Relaxed crystal structures

V3WO8 (Cmmm), relaxed in r2SCAN:
{"group": "Cmmm", "cell": {"a": 6.478, "b": 6.558, "c": 5.805}, "sites": [["W", "2a", 0, 0, 0], ["V", "2d", 0, 0, 0.5], ["V", "4l", 0, 0.5, 0.2642], ["O", "4g", 0.2964, 0, 0], ["O", "4h", 0.296, 0, 0.5], ["O", "8n", 0, 0.2014, 0.242]]}

V5WO12 (Cmmm), relaxed in r2SCAN:
{"group": "Cmmm", "cell": {"a": 6.447, "b": 6.524, "c": 8.661}, "sites": [["W", "2a", 0, 0, 0], ["V", "4k", 0, 0, 0.3452], ["V", "4l", 0, 0.5, 0.1787], ["V", "2c", 0.5, 0, 0.5], ["O", "4g", 0.3008, 0, 0], ["O", "8o", 0.2973, 0, 0.3296], ["O", "8n", 0, 0.1977, 0.1624], ["O", "4j", 0, 0.204, 0.5]]}

V6WO14 (P42/mnm), relaxed in r2SCAN:
{"group": "P4_2/mnm", "cell": {"a": 4.579, "c": 20.173}, "sites": [["W", "2a", 0, 0, 0], ["V", "4e", 0, 0, 0.1491], ["V", "4e", 0, 0, 0.2845], ["V", "4e", 0, 0, 0.4231], ["O", "4f", 0.3006, 0.3006, 0], ["O", "8j", 0.298, 0.298, 0.1409], ["O", "8j", 0.2964, 0.2964, 0.2862], ["O", "8j", 0.3024, 0.3024, 0.4301]]}

W6O17 (P2/m), relaxed in r2SCAN:
{"group": "P2/m", "cell": {"a": 8.701, "b": 3.788, "c": 10.193, "beta": 107.35}, "sites": [["W", "2m", 0.2237, 0, 0.0777], ["W", "2m", 0.672, 0, 0.2538], ["W", "2m", 0.1426, 0, 0.4227], ["O", "2n", 0.2276, 0.5, 0.0825], ["O", "2n", 0.6818, 0.5, 0.2602], ["O", "2n", 0.135, 0.5, 0.4259], ["O", "1a", 0, 0, 0], ["O", "2m", 0.4564, 0, 0.1705], ["O", "2m", 0.9108, 0, 0.3787], ["O", "2m", 0.3403, 0, 0.5564], ["O", "2m", 0.7377, 0, 0.095], ["O", "2m", 0.1891, 0, 0.2623]]}

W4O11 (P2/m), relaxed in r2SCAN:
{"group": "P2/m", "cell": {"a": 8.881, "b": 3.79, "c": 6.42, "beta": 101.14}, "sites": [["W", "2m", 0.1443, 0, 0.8707], ["W", "2m", 0.7055, 0, 0.6364], ["O", "2n", 0.1398, 0.5, 0.8732], ["O", "2n", 0.7085, 0.5, 0.6365], ["O", "2m", 0.9238, 0, 0.8158], ["O", "2m", 0.3254, 0, 0.074], ["O", "2m", 0.2062, 0, 0.6154], ["O", "1g", 0.5, 0, 0.5]]}

VW8O25 (P2), relaxed in r2SCAN:
{"group": "P2", "cell": {"a": 12.257, "b": 3.777, "c": 10.231, "beta": 98.86}, "sites": [["V", "1a", 0, 0.0618, 0], ["W", "2e", 0.2999, -0.004, 0.1101], ["W", "2e", 0.6158, 0.0009, 0.2285], ["W", "2e", 0.9415, -0.0135, 0.3427], ["W", "2e", 0.2544, 0.0024, 0.4683], ["O", "1a", 0, 0.4988, 0], ["O", "2e", 0.3164, 0.4985, 0.1188], ["O", "2e", 0.6304, 0.5002, 0.2381], ["O", "2e", 0.9429, 0.4974, 0.3569], ["O", "2e", 0.2461, 0.5007, 0.4704], ["O", "2e", 0.1562, 0.0014, 0.0647], ["O", "2e", 0.4721, 0.0003, 0.1778], ["O", "2e", 0.7868, 0, 0.3309], ["O", "2e", 0.0894, 0, 0.4491], ["O", "2e", 0.3874, 0.0005, 0.5775], ["O", "2e", 0.6658, -0.001, 0.0651], ["O", "2e", 0.9674, 0.0037, 0.18], ["O", "2e", 0.2875, -0.0008, 0.3026]]}

W9O25 (P2/m), relaxed in HSE06:
{"group": "P2/m", "cell": {"a": 12.19, "b": 3.772, "c": 10.258, "beta": 99.22}, "sites": [["W", "1a", 0, 0, 0], ["W", "2m", 0.3081, 0, 0.1129], ["W", "2m", 0.6179, 0, 0.2278], ["W", "2m", 0.9402, 0, 0.3457], ["W", "2m", 0.2562, 0, 0.4683], ["O", "1b", 0, 0.5, 0], ["O", "2n", 0.3121, 0.5, 0.1178], ["O", "2n", 0.6252, 0.5, 0.2362], ["O", "2n", 0.942, 0.5, 0.3542], ["O", "2n", 0.2465, 0.5, 0.4713], ["O", "2m", 0.1558, 0, 0.0612], ["O", "2m", 0.47, 0, 0.1759], ["O", "2m", 0.7842, 0, 0.3269], ["O", "2m", 0.0901, 0, 0.4526], ["O", "2m", 0.3887, 0, 0.5766], ["O", "2m", 0.6619, 0, 0.0642], ["O", "2m", 0.9697, 0, 0.1825], ["O", "2m", 0.2858, 0, 0.304]]}

VW8O25 (P21/m), relaxed in r2SCAN:
{"group": "P2_1/m", "cell": {"a": 12.173, "b": 7.532, "c": 10.238, "beta": 99.19}, "sites": [["V", "2e", 0.9411, 0.25, 0.3603], ["W", "2e", 0.0592, 0.25, 0.6585], ["W", "2e", 0.0059, 0.25, 1.0211], ["W", "2e", 0.3175, 0.25, 0.1133], ["W", "2e", 0.6996, 0.25, 0.8818], ["W", "2e", 0.6287, 0.25, 0.2273], ["W", "2e", 0.3849, 0.25, 0.7679], ["W", "2e", 0.2519, 0.25, 0.466], ["W", "2e", 0.7413, 0.25, 0.5254], ["O", "2a", 0, 0, 0], ["O", "4f", 0.3133, -0.0007, 0.1197], ["O", "4f", 0.6258, -0.0001, 0.2335], ["O", "4f", 0.9423, 1.0014, 0.3556], ["O", "4f", 0.2492, -0.0008, 0.4732], ["O", "2e", 0.1603, 0.25, 0.0656], ["O", "2e", 0.8468, 0.25, 0.937], ["O", "2e", 0.472, 0.25, 0.1799], ["O", "2e", 0.5317, 0.25, 0.821], ["O", "2e", 0.7775, 0.25, 0.3271], ["O", "2e", 0.2164, 0.25, 0.6764], ["O", "2e", 0.0957, 0.25, 0.454], ["O", "2e", 0.9092, 0.25, 0.547], ["O", "2e", 0.3889, 0.25, 0.5798], ["O", "2e", 0.606, 0.25, 0.4229], ["O", "2e", 0.667, 0.25, 0.0618], ["O", "2e", 0.3379, 0.25, 0.9367], ["O", "2e", 0.9728, 0.25, 0.1827], ["O", "2e", 0.0313, 0.25, 0.8226], ["O", "2e", 0.2864, 0.25, 0.3024], ["O", "2e", 0.7139, 0.25, 0.696]]}

VW8O25 (P-1), relaxed in r2SCAN:
{"group": "P-1", "cell": {"a": 12.155, "b": 7.601, "c": 10.201, "alpha": 90.23, "beta": 99.03, "gamma": 89.97}, "sites": [["V", "2i", 0.9385, 0.2864, 0.3613], ["W", "2i", 0.0581, 0.2177, 0.6566], ["W", "2i", -0.0004, 0.2503, 0.0195], ["W", "2i", 0.3107, 0.2489, 0.1137], ["W", "2i", 0.6954, 0.2512, 0.8829], ["W", "2i", 0.6233, 0.2621, 0.228], ["W", "2i", 0.3828, 0.2382, 0.7701], ["W", "2i", 0.2511, 0.2675, 0.4676], ["W", "2i", 0.7408, 0.2328, 0.5252], ["O", "1a", 0, 0, 0], ["O", "1c", 0, 0.5, 0], ["O", "2i", 0.3131, -0.0003, 0.1196], ["O", "2i", 0.3134, 0.5002, 0.1203], ["O", "2i", 0.6275, 0.0028, 0.2354], ["O", "2i", 0.6275, 0.5039, 0.2362], ["O", "2i", 0.9435, 0.0109, 0.3541], ["O", "2i", 0.9425, 0.5016, 0.356], ["O", "2i", 0.2462, 0.004, 0.4732], ["O", "2i", 0.2466, 0.5056, 0.4725], ["O", "2i", 0.1574, 0.2505, 0.065], ["O", "2i", 0.8451, 0.2499, 0.9373], ["O", "2i", 0.472, 0.2513, 0.1784], ["O", "2i", 0.5301, 0.2478, 0.8221], ["O", "2i", 0.7786, 0.2505, 0.3312], ["O", "2i", 0.2137, 0.2494, 0.676], ["O", "2i", 0.0925, 0.2494, 0.4569], ["O", "2i", 0.911, 0.2516, 0.5486], ["O", "2i", 0.3865, 0.2496, 0.5781], ["O", "2i", 0.605, 0.2481, 0.4249], ["O", "2i", 0.6658, 0.2527, 0.063], ["O", "2i", 0.3372, 0.2488, 0.9367], ["O", "2i", 0.9692, 0.2537, 0.1832], ["O", "2i", 0.0297, 0.2478, 0.8197], ["O", "2i", 0.2852, 0.2514, 0.3035], ["O", "2i", 0.7133, 0.2481, 0.6953]]}

V2W10O33 (P-1), relaxed in HSE06:
{"group": "P-1", "cell": {"a": 15.894, "b": 3.759, "c": 10.3, "alpha": 90.04, "beta": 94.47, "gamma": 90.07}, "sites": [["V", "2i", 0.1091, 0.0674, 0.0427], ["W", "2i", 0.3455, 0.9969, 0.1296], ["W", "2i", 0.5904, -0.0008, 0.2142], ["W", "2i", 0.8383, 0.0162, 0.3021], ["W", "2i", 0.0743, 0.9971, 0.3944], ["W", "2i", 0.3124, 0.0043, 0.4905], ["O", "1a", 0, 0, 0], ["O", "2i", 0.2383, -0.0034, 0.0968], ["O", "2i", 0.4817, -0.0012, 0.1822], ["O", "2i", 0.7214, -0.0007, 0.3049], ["O", "2i", 0.9513, -0.0002, 0.3961], ["O", "2i", 0.1855, -0.0002, 0.485], ["O", "2i", 0.4113, 0.001, 0.5886], ["O", "2i", 0.6261, 0.0009, 0.0478], ["O", "2i", 0.8604, -0.0025, 0.1417], ["O", "2i", 0.0907, 0.0051, 0.2321], ["O", "2i", 0.3379, -0.0005, 0.3245], ["O", "2i", 0.1229, 0.4937, 0.0485], ["O", "2i", 0.3617, 0.4976, 0.1389], ["O", "2i", 0.6036, 0.4995, 0.2258], ["O", "2i", 0.8397, 0.503, 0.3198], ["O", "2i", 0.0722, 0.5002, 0.4111], ["O", "2i", 0.3037, 0.5011, 0.4937]]}

V2O3 (R-3c), relaxed in SCAN:
{"group": "R-3c", "cell": {"a": 4.987, "c": 13.924}, "sites": [["V", "12c", 0, 0, 0.3481], ["O", "18e", 0.3085, 0, 0.25]]}

VW11O33 (P1), relaxed in r2SCAN:
{"group": "P1", "cell": {"a": 15.81, "b": 3.782, "c": 10.297, "alpha": 90.01, "beta": 94.58, "gamma": 90}, "sites": [["V", "1a", 0.1157, 0.0677, 0.0454], ["W", "1a", 0.8864, 0.9935, 0.9554], ["W", "1a", 0.347, 0.9957, 0.129], ["W", "1a", 0.6484, 0, 0.8699], ["W", "1a", 0.5886, -0.0003, 0.2161], ["W", "1a", 0.41, 0.0006, 0.7839], ["W", "1a", 0.836, -0.0003, 0.3046], ["W", "1a", 0.1639, 0.999, 0.6994], ["W", "1a", 0.0758, 1.0002, 0.395], ["W", "1a", 0.9263, 0.0002, 0.6015], ["W", "1a", 0.3149, 0.0008, 0.491], ["W", "1a", 0.6851, -0.0006, 0.5091], ["O", "1a", 0.9987, 0.0006, 0.9988], ["O", "1a", 0.2362, -0.0007, 0.0959], ["O", "1a", 0.7637, 0.0001, 0.905], ["O", "1a", 0.4778, -0.0004, 0.1773], ["O", "1a", 0.5228, 0, 0.8231], ["O", "1a", 0.7178, -0.0006, 0.3037], ["O", "1a", 0.2833, 0.0007, 0.698], ["O", "1a", 0.9509, 0, 0.3971], ["O", "1a", 0.0493, 0.0015, 0.6054], ["O", "1a", 0.1876, 0.0016, 0.488], ["O", "1a", 0.8137, -0.0003, 0.5099], ["O", "1a", 0.416, 0.0002, 0.5884], ["O", "1a", 0.584, -0.0003, 0.4125], ["O", "1a", 0.626, -0.0002, 0.0497], ["O", "1a", 0.3727, -0.0015, 0.9502], ["O", "1a", 0.8587, -0.0025, 0.1378], ["O", "1a", 0.1416, 0.007, 0.8623], ["O", "1a", 0.0931, 0.0069, 0.2307], ["O", "1a", 0.905, -0.002, 0.768], ["O", "1a", 0.3379, -0.0011, 0.3227], ["O", "1a", 0.6623, -0.0002, 0.6772], ["O", "1a", 0.1179, 0.4995, 0.0468], ["O", "1a", 0.8804, 0.497, 0.9528], ["O", "1a", 0.3592, 0.4978, 0.136], ["O", "1a", 0.6435, 0.5, 0.8651], ["O", "1a", 0.5992, 0.4997, 0.226], ["O", "1a", 0.4041, 0.5, 0.7762], ["O", "1a", 0.8378, 0.4993, 0.312], ["O", "1a", 0.1635, 0.5016, 0.6848], ["O", "1a", 0.0736, 0.5017, 0.4098], ["O", "1a", 0.927, 0.4999, 0.5939], ["O", "1a", 0.3078, 0.5004, 0.4945], ["O", "1a", 0.6931, 0.4996, 0.5059]]}

VW11O33 (P1), relaxed in r2SCAN+U:
{"group": "P1", "cell": {"a": 15.988, "b": 3.789, "c": 10.248, "alpha": 90.07, "beta": 94.18, "gamma": 89.98}, "sites": [["V", "1a", 0.1194, 0.0756, 0.0483], ["W", "1a", 0.8932, 0.9701, 0.9569], ["W", "1a", 0.3482, 0.9955, 0.1291], ["W", "1a", 0.6529, 0.0011, 0.8696], ["W", "1a", 0.5876, 0.0122, 0.215], ["W", "1a", 0.4118, -0.0015, 0.7828], ["W", "1a", 0.8324, 0.038, 0.3074], ["W", "1a", 0.1644, 0.9673, 0.7005], ["W", "1a", 0.0764, -0.0001, 0.3969], ["W", "1a", 0.9263, 0.0043, 0.5949], ["W", "1a", 0.3138, 0.0112, 0.4916], ["W", "1a", 0.6827, -0.0211, 0.5054], ["O", "1a", 1.0028, -0.0058, 1.0012], ["O", "1a", 0.2388, 0.0001, 0.0975], ["O", "1a", 0.7614, -0.0017, 0.9033], ["O", "1a", 0.4773, 0.0011, 0.1786], ["O", "1a", 0.5208, -0.0011, 0.8182], ["O", "1a", 0.7116, -0.0007, 0.2991], ["O", "1a", 0.2823, 0, 0.6955], ["O", "1a", 0.9549, 0.0038, 0.3971], ["O", "1a", 0.0552, 0.0006, 0.6076], ["O", "1a", 0.189, -0.0011, 0.4892], ["O", "1a", 0.8072, 0.0031, 0.506], ["O", "1a", 0.4146, 0.0007, 0.5872], ["O", "1a", 0.5814, -0.0003, 0.4108], ["O", "1a", 0.6244, 0.002, 0.0469], ["O", "1a", 0.3738, 0.9985, 0.9497], ["O", "1a", 0.8587, 1.0018, 0.13], ["O", "1a", 0.1445, -0.0016, 0.8652], ["O", "1a", 0.0966, 0.0047, 0.2323], ["O", "1a", 0.9029, 0.9997, 0.7753], ["O", "1a", 0.3384, 0.9999, 0.3232], ["O", "1a", 0.6608, -0.0015, 0.6756], ["O", "1a", 0.1219, 0.5012, 0.049], ["O", "1a", 0.8803, 0.4931, 0.9528], ["O", "1a", 0.36, 0.4981, 0.1359], ["O", "1a", 0.6396, 0.5, 0.8617], ["O", "1a", 0.5962, 0.5032, 0.2231], ["O", "1a", 0.4003, 0.4991, 0.7731], ["O", "1a", 0.8388, 0.514, 0.3159], ["O", "1a", 0.1647, 0.4911, 0.6863], ["O", "1a", 0.0752, 0.5016, 0.4121], ["O", "1a", 0.9272, 0.5025, 0.5899], ["O", "1a", 0.3066, 0.5026, 0.495], ["O", "1a", 0.6895, 0.4948, 0.5018]]}
